Relaxed surfaces of Ag5Au3S4 (P1)

Miller indices refer to the conventional cell with roughly a = 4.6 Å, b = 4.8 Å, c = 13.6 Å, alpha = 91.3°, beta = 91.0°, gamma = 110.5°. A slab's termination, or an adsorbate's site, needn't be the most stable one. Unless it was free, the lattice is the bulk crystal's, which may come from another functional.

A (001) slab (10 Ag, 6 Au and 8 S atoms), relaxed in r2SCAN with the first 10 atoms held:
24
Lattice="4.691 0 0 1.1889 8.9183 0 0 0 27.3955" pbc="T T F"
Ag 2.633 1.069 11.834
S 1.207 3.105 11.757
Ag 0.882 5.528 11.834
S 4.147 7.564 11.757
Au 4.897 1.907 13.465
Au 3.146 6.366 13.465
Ag 4.716 4.285 15.05
Ag 2.965 8.744 15.05
S 4.111 0.573 15.192
S 2.36 5.032 15.192
S 2.431 5.325 8.093
S 3.909 0.748 8.262
Ag 2.633 2.9 8.384
Ag 1.616 0.036 8.724
Ag 4.86 4.653 8.652
Au 4.787 2.011 10.03
Au 3.085 6.438 10.017
Au 4.704 2.01 16.919
Au 2.927 6.479 16.93
Ag 3.125 3.967 18.231
Ag 5.786 8.294 18.353
Ag 2.163 1.167 18.538
S 0.816 3.32 18.688
S 3.492 7.654 18.846

A (001) slab (5 Ag, 3 Au and 4 S atoms), relaxed in r2SCAN with the first 5 atoms held:
12
Lattice="4.691 0 0 -1.7511 4.4591 0 0 0 25.8936" pbc="T T F"
Ag 2.633 1.069 11.834
S 1.207 3.105 11.757
Au 0.206 1.907 13.465
Ag 0.025 4.285 15.05
S 4.111 0.573 15.192
S 4.061 0.984 8.033
Ag 2.44 2.959 8.491
Ag 1.815 0.135 8.723
Au 0.134 2.061 9.988
Au -0.3 2.13 16.911
Ag 2.283 4.155 18.316
S -0.054 3.653 18.578
